Relaxed crystal structures

Zr3FeSi3 (C2/m), relaxed in r2SCAN:
{"group": "C2/m", "cell": {"a": 9.967, "b": 3.855, "c": 12.983, "beta": 110.49}, "sites": [["Zr", "4i", 0.0244, 0, 0.3782], ["Zr", "4i", 0.1063, 0, 0.9204], ["Zr", "4i", 0.2461, 0, 0.2261], ["Fe", "4i", 0.2646, 0, 0.5915], ["Si", "4i", 0.3661, 0, 0.4521], ["Si", "4i", 0.3858, 0, 0.9251], ["Si", "4i", 0.4613, 0, 0.7649]]}

Zr2V2FeCo (C2/m), relaxed in r2SCAN:
{"group": "C2/m", "cell": {"a": 8.552, "b": 5.127, "c": 5.205, "beta": 126.59}, "sites": [["Zr", "4i", 0.3695, 0, 0.6183], ["V", "4e", 0.25, 0.25, 0], ["Fe", "2a", 0, 0, 0], ["Co", "2c", 0, 0, 0.5]]}
